Relaxed structures from a DFT study of these cases:
- the etch step (*Ge)2(*SiH)GeH + Cl2(g) → (*Ge)(*SiH)GeHCl + *GeCl (Cl2 breaking the Ge-Ge back bond) on Si0.5Ge0.5(100)-(2×1), with one H on each dimer atom
- the etch step Cl2(g) → Cl (on a further Si) + Cl (on a further Si), with the surface's Ge-Si and Ge-Si parted (the first reaction of Cl2 near the Ge-Ge back bond of (*Ge)2(*SiH)GeH) on Si0.5Ge0.5(100)-(2×1), with one H on each dimer atom

They can include metastable forms and reference structures, such as a clean host or a free molecule. Learned potentials proposed many of the starting structures, and made any amorphous part.

A slab (Cl2Ge28H24Si28), relaxed in r2SCAN+rVV10 with the first 32 atoms held:
82
Lattice="11.0667 0 0 0 11.0667 0 0 0 27.5" pbc="T T F"
H 3.598 0.842 6.015
H 9.121 0.841 6.005
H 4.704 1.916 6.021
H 10.257 1.954 6.036
H 0.807 3.582 6.037
H 6.372 3.599 6.017
H 1.93 4.685 6.029
H 7.483 4.721 6.046
H 9.133 6.326 6.044
H 3.584 6.371 6
H 4.724 7.489 6.036
H 10.237 7.505 6.044
H 0.831 9.102 6.049
H 6.342 9.119 6.042
H 1.928 10.234 6.017
H 7.467 10.225 6.018
Ge 2.767 0 6.959
Ge 8.3 0 6.959
Si 0 2.767 6.959
Ge 5.533 2.767 6.959
Ge 2.767 5.533 6.959
Si 8.3 5.533 6.959
Si 0 8.3 6.959
Si 5.533 8.3 6.959
Si 1.383 1.383 8.343
Ge 6.917 1.383 8.343
Si 4.15 4.15 8.343
Ge 9.683 4.15 8.343
Si 1.383 6.917 8.343
Si 6.917 6.917 8.343
Ge 4.15 9.683 8.343
Ge 9.683 9.683 8.343
Si 2.723 2.807 9.675
Si 0.049 5.513 9.703
Ge 5.534 5.533 9.722
Ge 2.754 8.279 9.739
Si 8.259 8.301 9.689
Si 5.55 11.046 9.714
Ge 11.064 0.047 9.76
Ge 8.332 2.741 9.787
Ge 4.116 1.382 10.982
Ge 9.664 6.897 10.989
Si 1.364 4.127 11.136
Si 6.938 4.166 11.062
Si 1.393 9.7 11.053
Si 9.716 1.401 11.23
Ge 4.164 6.922 11.218
Ge 6.907 9.666 11.17
Ge 5.537 2.77 12.359
Si 8.286 5.539 12.367
Ge 11.052 8.325 12.36
Si 2.768 11.052 12.353
Si 0.031 2.769 12.586
Ge 2.721 5.502 12.608
Si 5.54 8.302 12.641
Ge 8.344 11.058 12.635
Si 1.447 1.279 13.815
Si 6.995 6.841 13.847
Si 4.078 9.767 13.836
Ge 6.837 1.442 13.93
Ge 4.237 4.102 13.929
Ge 9.635 4.239 13.874
Ge 1.281 6.989 13.927
Si 9.785 9.609 13.911
Si 5.014 0.438 15.104
Ge 3.284 2.17 15.073
Si 6.072 5.079 15.117
Si 10.528 6.058 15.149
Ge 8.802 7.788 15.123
Ge 2.264 8.873 15.127
Si 0.51 10.589 15.081
Ge 7.775 3.32 15.173
H 5.337 0.052 16.507
H 5.708 5.488 16.505
H 10.871 5.69 16.549
H 8.373 8.164 16.548
H 0.16 10.999 16.471
H 2.869 2.526 16.555
H 8.161 2.962 16.612
H 2.668 8.53 16.569
Cl 1.167 2.947 17.38
Cl 10.534 3.398 18.495

A slab (Cl2Ge28H24Si28), relaxed in r2SCAN+rVV10 with the first 32 atoms held:
82
Lattice="11.0667 0 0 0 11.0667 0 0 0 27.5" pbc="T T F"
H 3.598 0.842 6.015
H 9.121 0.841 6.005
H 4.704 1.916 6.021
H 10.257 1.954 6.036
H 0.807 3.582 6.037
H 6.372 3.599 6.017
H 1.93 4.685 6.029
H 7.483 4.721 6.046
H 9.133 6.326 6.044
H 3.584 6.371 6
H 4.724 7.489 6.036
H 10.237 7.505 6.044
H 0.831 9.102 6.049
H 6.342 9.119 6.042
H 1.928 10.234 6.017
H 7.467 10.225 6.018
Ge 2.767 0 6.959
Ge 8.3 0 6.959
Si 0 2.767 6.959
Ge 5.533 2.767 6.959
Ge 2.767 5.533 6.959
Si 8.3 5.533 6.959
Si 0 8.3 6.959
Si 5.533 8.3 6.959
Si 1.383 1.383 8.343
Ge 6.917 1.383 8.343
Si 4.15 4.15 8.343
Ge 9.683 4.15 8.343
Si 1.383 6.917 8.343
Si 6.917 6.917 8.343
Ge 4.15 9.683 8.343
Ge 9.683 9.683 8.343
Si 2.726 2.806 9.673
Si 0.051 5.515 9.705
Ge 5.534 5.532 9.719
Ge 2.751 8.277 9.744
Si 8.259 8.306 9.688
Si 5.553 11.047 9.714
Ge 11.062 0.045 9.759
Ge 8.333 2.737 9.787
Ge 4.122 1.385 10.982
Ge 9.665 6.907 10.989
Si 1.367 4.125 11.132
Si 6.933 4.16 11.056
Si 1.39 9.703 11.059
Si 9.713 1.392 11.232
Ge 4.167 6.92 11.218
Ge 6.913 9.671 11.172
Si 8.281 5.54 12.348
Si 2.772 11.056 12.347
Ge 5.54 2.771 12.366
Ge 11.05 8.329 12.379
Si 0.036 2.758 12.574
Ge 2.734 5.489 12.605
Si 5.545 8.307 12.634
Ge 8.342 11.059 12.655
Si 1.464 1.286 13.811
Ge 9.631 4.23 13.837
Si 6.993 6.835 13.832
Si 4.089 9.777 13.825
Ge 6.827 1.442 13.948
Ge 4.226 4.076 13.941
Ge 1.295 6.979 13.922
Si 9.778 9.611 13.956
Si 4.985 0.456 15.111
Ge 3.256 2.179 15.139
Si 6.064 5.081 15.104
Si 10.539 6.029 15.121
Ge 8.804 7.746 15.128
Ge 2.287 8.862 15.112
Si 0.545 10.588 15.079
Ge 7.778 3.337 15.158
H 5.302 0.025 16.501
H 5.721 5.498 16.496
H 10.876 5.628 16.519
H 0.274 11.006 16.483
H 2.823 2.522 16.573
H 8.203 3.037 16.601
H 8.37 8.042 16.568
H 2.688 8.525 16.557
Cl 8.451 10.97 16.913
Cl 7.471 0.8 18.426

A slab (Cl2Ge28H24Si28), relaxed in r2SCAN+rVV10 with the first 32 atoms held:
82
Lattice="11.0667 0 0 0 11.0667 0 0 0 27.5" pbc="T T F"
H 3.598 0.842 6.015
H 9.121 0.841 6.005
H 4.704 1.916 6.021
H 10.257 1.954 6.036
H 0.807 3.582 6.037
H 6.372 3.599 6.017
H 1.93 4.685 6.029
H 7.483 4.721 6.046
H 9.133 6.326 6.044
H 3.584 6.371 6
H 4.724 7.489 6.036
H 10.237 7.505 6.044
H 0.831 9.102 6.049
H 6.342 9.119 6.042
H 1.928 10.234 6.017
H 7.467 10.225 6.018
Ge 2.767 0 6.959
Ge 8.3 0 6.959
Si 0 2.767 6.959
Ge 5.533 2.767 6.959
Ge 2.767 5.533 6.959
Si 8.3 5.533 6.959
Si 0 8.3 6.959
Si 5.533 8.3 6.959
Si 1.383 1.383 8.343
Ge 6.917 1.383 8.343
Si 4.15 4.15 8.343
Ge 9.683 4.15 8.343
Si 1.383 6.917 8.343
Si 6.917 6.917 8.343
Ge 4.15 9.683 8.343
Ge 9.683 9.683 8.343
Si 2.724 2.807 9.672
Si 0.05 5.513 9.703
Ge 5.533 5.535 9.72
Ge 2.752 8.279 9.743
Si 8.258 8.303 9.688
Si 5.551 11.046 9.714
Ge 11.065 0.045 9.761
Ge 8.334 2.739 9.787
Ge 4.115 1.381 10.981
Ge 9.668 6.904 10.988
Si 1.369 4.128 11.132
Si 6.933 4.162 11.056
Si 1.394 9.701 11.06
Si 9.715 1.396 11.23
Ge 4.163 6.921 11.221
Ge 6.909 9.667 11.17
Ge 5.53 2.775 12.357
Si 8.278 5.544 12.352
Ge 11.047 8.331 12.372
Si 2.77 11.056 12.356
Si 0.044 2.758 12.576
Ge 2.726 5.495 12.612
Si 5.538 8.309 12.64
Ge 8.347 11.054 12.642
Si 1.462 1.282 13.824
Ge 9.652 4.246 13.839
Si 6.993 6.843 13.839
Si 4.085 9.778 13.839
Ge 6.819 1.428 13.921
Ge 4.218 4.072 13.941
Ge 1.288 6.99 13.927
Si 9.781 9.611 13.936
Si 4.995 0.457 15.12
Ge 3.258 2.176 15.149
Ge 7.763 3.341 15.095
Si 6.046 5.092 15.104
Si 10.527 6.055 15.137
Ge 8.795 7.778 15.131
Ge 2.271 8.876 15.124
Si 0.519 10.592 15.086
H 5.354 0.041 16.506
H 5.727 5.481 16.508
H 10.866 5.641 16.529
H 0.208 11.007 16.482
H 2.829 2.526 16.582
H 8.178 3.017 16.575
H 8.352 8.123 16.557
H 2.674 8.529 16.566
Cl 8.534 1.171 17.368
Cl 8.93 10.497 18.398

A slab (Cl2Ge28H24Si28), relaxed in r2SCAN+rVV10 with the first 32 atoms held:
82
Lattice="11.0667 0 0 0 11.0667 0 0 0 27.5" pbc="T T F"
H 3.598 0.842 6.015
H 9.121 0.841 6.005
H 4.704 1.916 6.021
H 10.257 1.954 6.036
H 0.807 3.582 6.037
H 6.372 3.599 6.017
H 1.93 4.685 6.029
H 7.483 4.721 6.046
H 9.133 6.326 6.044
H 3.584 6.371 6
H 4.724 7.489 6.036
H 10.237 7.505 6.044
H 0.831 9.102 6.049
H 6.342 9.119 6.042
H 1.928 10.234 6.017
H 7.467 10.225 6.018
Ge 2.767 0 6.959
Ge 8.3 0 6.959
Si 0 2.767 6.959
Ge 5.533 2.767 6.959
Ge 2.767 5.533 6.959
Si 8.3 5.533 6.959
Si 0 8.3 6.959
Si 5.533 8.3 6.959
Si 1.383 1.383 8.343
Ge 6.917 1.383 8.343
Si 4.15 4.15 8.343
Ge 9.683 4.15 8.343
Si 1.383 6.917 8.343
Si 6.917 6.917 8.343
Ge 4.15 9.683 8.343
Ge 9.683 9.683 8.343
Si 2.726 2.811 9.664
Si 0.059 5.512 9.705
Ge 5.52 5.542 9.72
Si 8.266 8.306 9.679
Si 5.566 11.044 9.717
Ge 0.003 0.032 9.758
Ge 8.337 2.729 9.79
Ge 2.741 8.274 9.757
Ge 4.125 1.392 10.96
Si 6.934 4.169 11.038
Ge 9.679 6.927 10.988
Si 1.369 4.12 11.134
Si 1.377 9.7 11.096
Si 9.716 1.365 11.229
Ge 4.144 6.921 11.244
Ge 6.944 9.667 11.175
Ge 5.524 2.8 12.336
Si 8.299 5.55 12.32
Si 2.795 11.064 12.334
Ge 11.027 8.327 12.438
Si 0.055 2.721 12.552
Ge 2.691 5.49 12.646
Si 5.568 8.308 12.617
Ge 8.375 11.042 12.688
Ge 9.617 4.181 13.749
Si 1.484 1.268 13.808
Si 7.01 6.826 13.803
Si 4.139 9.797 13.787
Ge 6.822 1.478 13.898
Ge 4.225 4.081 13.947
Ge 1.241 6.979 14.022
Si 9.507 9.942 14.584
Si 5.013 0.475 15.096
Ge 3.267 2.175 15.135
Ge 7.783 3.358 15.14
Si 6.072 5.096 15.089
Ge 2.381 8.864 15.086
Ge 8.684 7.765 15.233
Si 0.66 10.579 15.154
Si 10.661 6.477 15.725
H 10.539 5.095 16.249
Cl 8.602 11.044 16.195
H 5.36 0.048 16.48
H 5.734 5.537 16.473
H 2.869 8.55 16.504
H 2.828 2.517 16.565
H 8.195 3.02 16.577
H 8.035 7.995 16.609
H 0.571 11.06 16.562
Cl 0.215 7.526 17.44

A slab (Cl2Ge28H24Si28), relaxed in r2SCAN+rVV10 with the first 32 atoms held:
82
Lattice="11.0667 0 0 0 11.0667 0 0 0 27.5" pbc="T T F"
H 3.598 0.842 6.015
H 9.121 0.841 6.005
H 4.704 1.916 6.021
H 10.257 1.954 6.036
H 0.807 3.582 6.037
H 6.372 3.599 6.017
H 1.93 4.685 6.029
H 7.483 4.721 6.046
H 9.133 6.326 6.044
H 3.584 6.371 6
H 4.724 7.489 6.036
H 10.237 7.505 6.044
H 0.831 9.102 6.049
H 6.342 9.119 6.042
H 1.928 10.234 6.017
H 7.467 10.225 6.018
Ge 2.767 0 6.959
Ge 8.3 0 6.959
Si 0 2.767 6.959
Ge 5.533 2.767 6.959
Ge 2.767 5.533 6.959
Si 8.3 5.533 6.959
Si 0 8.3 6.959
Si 5.533 8.3 6.959
Si 1.383 1.383 8.343
Ge 6.917 1.383 8.343
Si 4.15 4.15 8.343
Ge 9.683 4.15 8.343
Si 1.383 6.917 8.343
Si 6.917 6.917 8.343
Ge 4.15 9.683 8.343
Ge 9.683 9.683 8.343
Si 2.725 2.807 9.674
Si 0.051 5.511 9.702
Ge 5.534 5.533 9.721
Ge 2.754 8.278 9.742
Si 8.257 8.304 9.688
Si 5.55 11.048 9.714
Ge 11.063 0.046 9.76
Ge 8.333 2.74 9.787
Ge 4.118 1.384 10.985
Ge 9.667 6.901 10.984
Si 1.369 4.127 11.134
Si 6.932 4.16 11.061
Si 1.394 9.703 11.054
Si 9.715 1.399 11.231
Ge 4.163 6.919 11.221
Ge 6.907 9.669 11.168
Ge 5.533 2.773 12.369
Si 8.277 5.547 12.354
Ge 11.052 8.326 12.361
Si 2.766 11.058 12.354
Si 0.042 2.76 12.581
Ge 2.73 5.49 12.615
Si 5.537 8.31 12.636
Ge 8.342 11.059 12.64
Si 1.465 1.287 13.827
Ge 9.648 4.25 13.843
Si 6.989 6.846 13.838
Si 4.082 9.779 13.831
Ge 6.822 1.429 13.941
Ge 1.288 6.989 13.922
Si 9.784 9.609 13.914
Ge 4.222 4.073 13.951
Si 4.988 0.448 15.124
Ge 7.766 3.343 15.126
Si 6.055 5.094 15.106
Si 10.527 6.06 15.136
Ge 8.797 7.786 15.121
Ge 2.27 8.874 15.118
Si 0.516 10.589 15.074
Ge 3.26 2.176 15.16
H 5.73 5.504 16.502
H 10.865 5.652 16.53
H 8.37 8.154 16.549
H 0.181 10.997 16.47
H 5.328 11.062 16.502
H 2.829 2.524 16.591
H 8.2 3.021 16.585
H 2.667 8.521 16.56
Cl 6.378 2.568 17.903
Cl 4.891 2.074 19.2

A slab (Cl2Ge28H24Si28), relaxed in r2SCAN+rVV10 with the first 32 atoms held:
82
Lattice="11.0667 0 0 0 11.0667 0 0 0 27.5" pbc="T T F"
H 3.598 0.842 6.015
H 9.121 0.841 6.005
H 4.704 1.916 6.021
H 10.257 1.954 6.036
H 0.807 3.582 6.037
H 6.372 3.599 6.017
H 1.93 4.685 6.029
H 7.483 4.721 6.046
H 9.133 6.326 6.044
H 3.584 6.371 6
H 4.724 7.489 6.036
H 10.237 7.505 6.044
H 0.831 9.102 6.049
H 6.342 9.119 6.042
H 1.928 10.234 6.017
H 7.467 10.225 6.018
Ge 2.767 0 6.959
Ge 8.3 0 6.959
Si 0 2.767 6.959
Ge 5.533 2.767 6.959
Ge 2.767 5.533 6.959
Si 8.3 5.533 6.959
Si 0 8.3 6.959
Si 5.533 8.3 6.959
Si 1.383 1.383 8.343
Ge 6.917 1.383 8.343
Si 4.15 4.15 8.343
Ge 9.683 4.15 8.343
Si 1.383 6.917 8.343
Si 6.917 6.917 8.343
Ge 4.15 9.683 8.343
Ge 9.683 9.683 8.343
Si 2.726 2.807 9.675
Si 0.051 5.513 9.703
Ge 5.533 5.533 9.721
Ge 2.755 8.277 9.741
Si 8.258 8.304 9.687
Si 5.55 11.046 9.715
Ge 11.063 0.046 9.76
Ge 8.331 2.741 9.786
Ge 4.121 1.385 10.987
Ge 9.664 6.901 10.984
Si 1.369 4.127 11.135
Si 6.933 4.163 11.06
Si 1.394 9.7 11.052
Si 9.712 1.398 11.228
Ge 4.163 6.918 11.221
Ge 6.906 9.666 11.171
Ge 5.54 2.775 12.371
Si 8.279 5.546 12.354
Ge 11.052 8.324 12.36
Si 2.765 11.059 12.351
Si 0.033 2.766 12.574
Ge 2.732 5.491 12.617
Si 5.54 8.301 12.642
Ge 8.34 11.058 12.639
Si 1.451 1.286 13.815
Ge 9.63 4.24 13.842
Si 4.072 9.766 13.829
Ge 6.838 1.442 13.945
Si 6.989 6.833 13.85
Ge 1.285 6.986 13.924
Si 9.781 9.604 13.912
Ge 4.23 4.076 13.953
Si 4.978 0.464 15.086
Ge 3.242 2.183 15.141
Si 6.07 5.072 15.127
Si 10.525 6.047 15.129
Ge 8.8 7.78 15.122
Ge 2.26 8.876 15.123
Si 0.507 10.592 15.07
Ge 7.792 3.329 15.169
H 5.309 0.007 16.482
H 5.724 5.487 16.518
H 10.87 5.646 16.524
H 0.164 11.007 16.462
H 2.813 2.509 16.577
H 8.242 3.004 16.599
H 8.377 8.151 16.551
H 2.667 8.537 16.566
Cl 5.747 1.778 17.956
Cl 6.246 3.255 19.241

A slab (Cl2Ge28H24Si28), relaxed in r2SCAN+rVV10 with the first 32 atoms held:
82
Lattice="11.0667 0 0 0 11.0667 0 0 0 27.5" pbc="T T F"
H 3.598 0.842 6.015
H 9.121 0.841 6.005
H 4.704 1.916 6.021
H 10.257 1.954 6.036
H 0.807 3.582 6.037
H 6.372 3.599 6.017
H 1.93 4.685 6.029
H 7.483 4.721 6.046
H 9.133 6.326 6.044
H 3.584 6.371 6
H 4.724 7.489 6.036
H 10.237 7.505 6.044
H 0.831 9.102 6.049
H 6.342 9.119 6.042
H 1.928 10.234 6.017
H 7.467 10.225 6.018
Ge 2.767 0 6.959
Ge 8.3 0 6.959
Si 0 2.767 6.959
Ge 5.533 2.767 6.959
Ge 2.767 5.533 6.959
Si 8.3 5.533 6.959
Si 0 8.3 6.959
Si 5.533 8.3 6.959
Si 1.383 1.383 8.343
Ge 6.917 1.383 8.343
Si 4.15 4.15 8.343
Ge 9.683 4.15 8.343
Si 1.383 6.917 8.343
Si 6.917 6.917 8.343
Ge 4.15 9.683 8.343
Ge 9.683 9.683 8.343
Si 2.724 2.807 9.672
Si 0.05 5.514 9.704
Ge 5.533 5.535 9.72
Ge 2.752 8.279 9.743
Si 8.258 8.303 9.688
Si 5.551 11.046 9.714
Ge 11.065 0.045 9.761
Ge 8.334 2.739 9.787
Ge 4.115 1.381 10.98
Ge 9.668 6.904 10.989
Si 1.369 4.128 11.133
Si 6.933 4.162 11.056
Si 1.394 9.701 11.06
Si 9.716 1.396 11.23
Ge 4.163 6.921 11.221
Ge 6.91 9.667 11.17
Ge 5.53 2.775 12.356
Si 8.278 5.543 12.353
Ge 11.047 8.332 12.373
Si 2.771 11.056 12.356
Si 0.044 2.758 12.576
Ge 2.726 5.495 12.613
Si 5.538 8.309 12.64
Ge 8.346 11.055 12.642
Si 1.462 1.282 13.824
Ge 9.653 4.246 13.839
Si 6.993 6.843 13.84
Si 4.085 9.778 13.839
Ge 6.819 1.429 13.92
Ge 4.218 4.072 13.941
Ge 1.288 6.99 13.927
Si 9.781 9.611 13.937
Si 4.996 0.457 15.119
Ge 3.258 2.176 15.149
Ge 7.763 3.34 15.095
Si 6.046 5.092 15.104
Si 10.528 6.054 15.137
Ge 8.795 7.778 15.132
Ge 2.271 8.877 15.124
Si 0.519 10.593 15.086
H 5.355 0.042 16.505
H 5.725 5.482 16.508
H 10.866 5.64 16.53
H 0.211 11.008 16.482
H 2.829 2.526 16.581
H 8.178 3.009 16.575
H 8.352 8.123 16.558
H 2.674 8.53 16.566
Cl 8.537 1.173 17.364
Cl 8.941 10.5 18.396

A slab (Cl2Ge28H24Si28), relaxed in r2SCAN+rVV10 with the first 32 atoms held:
82
Lattice="11.0667 0 0 0 11.0667 0 0 0 27.5" pbc="T T F"
H 3.598 0.842 6.015
H 9.121 0.841 6.005
H 4.704 1.916 6.021
H 10.257 1.954 6.036
H 0.807 3.582 6.037
H 6.372 3.599 6.017
H 1.93 4.685 6.029
H 7.483 4.721 6.046
H 9.133 6.326 6.044
H 3.584 6.371 6
H 4.724 7.489 6.036
H 10.237 7.505 6.044
H 0.831 9.102 6.049
H 6.342 9.119 6.042
H 1.928 10.234 6.017
H 7.467 10.225 6.018
Ge 2.767 0 6.959
Ge 8.3 0 6.959
Si 0 2.767 6.959
Ge 5.533 2.767 6.959
Ge 2.767 5.533 6.959
Si 8.3 5.533 6.959
Si 0 8.3 6.959
Si 5.533 8.3 6.959
Si 1.383 1.383 8.343
Ge 6.917 1.383 8.343
Si 4.15 4.15 8.343
Ge 9.683 4.15 8.343
Si 1.383 6.917 8.343
Si 6.917 6.917 8.343
Ge 4.15 9.683 8.343
Ge 9.683 9.683 8.343
Si 2.769 2.786 9.641
Si 0.022 5.528 9.685
Ge 5.533 5.537 9.727
Ge 2.75 8.281 9.736
Si 8.257 8.295 9.732
Si 5.562 11.046 9.72
Ge 11.049 0.053 9.762
Ge 8.324 2.741 9.789
Ge 4.141 1.377 11
Si 1.413 4.15 10.997
Si 1.374 9.695 11.04
Si 6.905 4.135 11.073
Ge 9.627 6.836 11.067
Si 9.705 1.418 11.242
Ge 4.176 6.944 11.216
Ge 6.929 9.722 11.218
Si 2.781 11.024 12.326
Si 0.177 2.766 12.418
Ge 5.504 2.806 12.424
Ge 10.998 8.356 12.36
Si 8.227 5.416 12.478
Ge 2.653 5.534 12.52
Si 5.568 8.315 12.646
Ge 8.32 0.099 12.759
Si 1.452 1.255 13.748
Ge 9.938 4.226 13.796
Si 4.083 9.763 13.822
Ge 4.053 4.114 13.877
Si 6.957 6.81 13.895
Ge 1.271 7.03 13.882
Si 9.748 9.617 13.954
Ge 6.76 1.574 14.121
Si 4.897 0.466 15.121
Ge 3.162 2.189 15.114
Ge 2.268 8.882 15.104
Si 0.516 10.594 15.052
Cl 9.738 2.454 15.197
Si 5.619 5.348 15.165
Si 10.578 6.082 15.169
Ge 8.791 7.755 15.158
Ge 6.702 3.373 15.965
H 4.999 6.034 16.337
H 0.226 11.046 16.442
H 5.191 0.054 16.524
H 2.694 2.551 16.53
H 10.982 5.652 16.533
H 2.665 8.503 16.538
H 8.387 8.108 16.594
H 5.717 2.71 16.954
Cl 8.175 4.15 17.401

A slab (Cl2Ge28H24Si28), relaxed in r2SCAN+rVV10 with the first 32 atoms held:
82
Lattice="11.0667 0 0 0 11.0667 0 0 0 27.5" pbc="T T F"
H 3.598 0.842 6.015
H 9.121 0.841 6.005
H 4.704 1.916 6.021
H 10.257 1.954 6.036
H 0.807 3.582 6.037
H 6.372 3.599 6.017
H 1.93 4.685 6.029
H 7.483 4.721 6.046
H 9.133 6.326 6.044
H 3.584 6.371 6
H 4.724 7.489 6.036
H 10.237 7.505 6.044
H 0.831 9.102 6.049
H 6.342 9.119 6.042
H 1.928 10.234 6.017
H 7.467 10.225 6.018
Ge 2.767 0 6.959
Ge 8.3 0 6.959
Si 0 2.767 6.959
Ge 5.533 2.767 6.959
Ge 2.767 5.533 6.959
Si 8.3 5.533 6.959
Si 0 8.3 6.959
Si 5.533 8.3 6.959
Si 1.383 1.383 8.343
Ge 6.917 1.383 8.343
Si 4.15 4.15 8.343
Ge 9.683 4.15 8.343
Si 1.383 6.917 8.343
Si 6.917 6.917 8.343
Ge 4.15 9.683 8.343
Ge 9.683 9.683 8.343
Si 5.531 0.014 9.697
Si 2.735 2.804 9.722
Si 0.052 5.5 9.71
Ge 5.528 5.532 9.727
Ge 2.751 8.282 9.736
Si 8.279 8.261 9.654
Ge 11.06 0.06 9.759
Ge 8.332 2.75 9.788
Ge 9.676 6.884 11
Ge 6.876 9.624 11.021
Si 1.409 9.728 11.04
Ge 4.193 1.43 11.079
Si 6.961 4.192 11.073
Si 9.698 1.404 11.234
Si 1.314 4.103 11.185
Ge 4.136 6.905 11.216
Ge 0.027 8.312 12.33
Si 2.748 0.042 12.361
Si 8.247 5.585 12.403
Ge 5.69 2.825 12.517
Si 5.497 8.386 12.542
Ge 8.348 10.905 12.456
Ge 2.729 5.448 12.622
Si 11.003 2.771 12.69
Si 6.954 7.019 13.762
Si 9.822 9.616 13.838
Si 4.037 9.783 13.798
Ge 6.876 1.102 13.901
Si 1.455 1.322 13.868
Ge 1.291 6.967 13.904
Ge 4.268 4.113 14.012
Ge 9.474 4.283 14.015
Si 4.96 0.392 15.149
Si 10.499 6.133 15.138
Ge 8.785 7.879 15.084
Ge 2.256 8.857 15.101
Si 0.516 10.582 15.056
Ge 3.294 2.187 15.187
Si 5.801 5.564 15.155
Cl 8.629 1.277 15.343
Ge 7.682 4.291 15.888
H 5.188 6.239 16.336
H 10.855 5.803 16.548
H 8.342 8.286 16.496
H 2.692 8.517 16.535
H 0.134 10.93 16.454
H 5.324 10.974 16.506
H 2.879 2.504 16.63
H 8.463 4.968 17.031
Cl 6.494 2.841 17.094
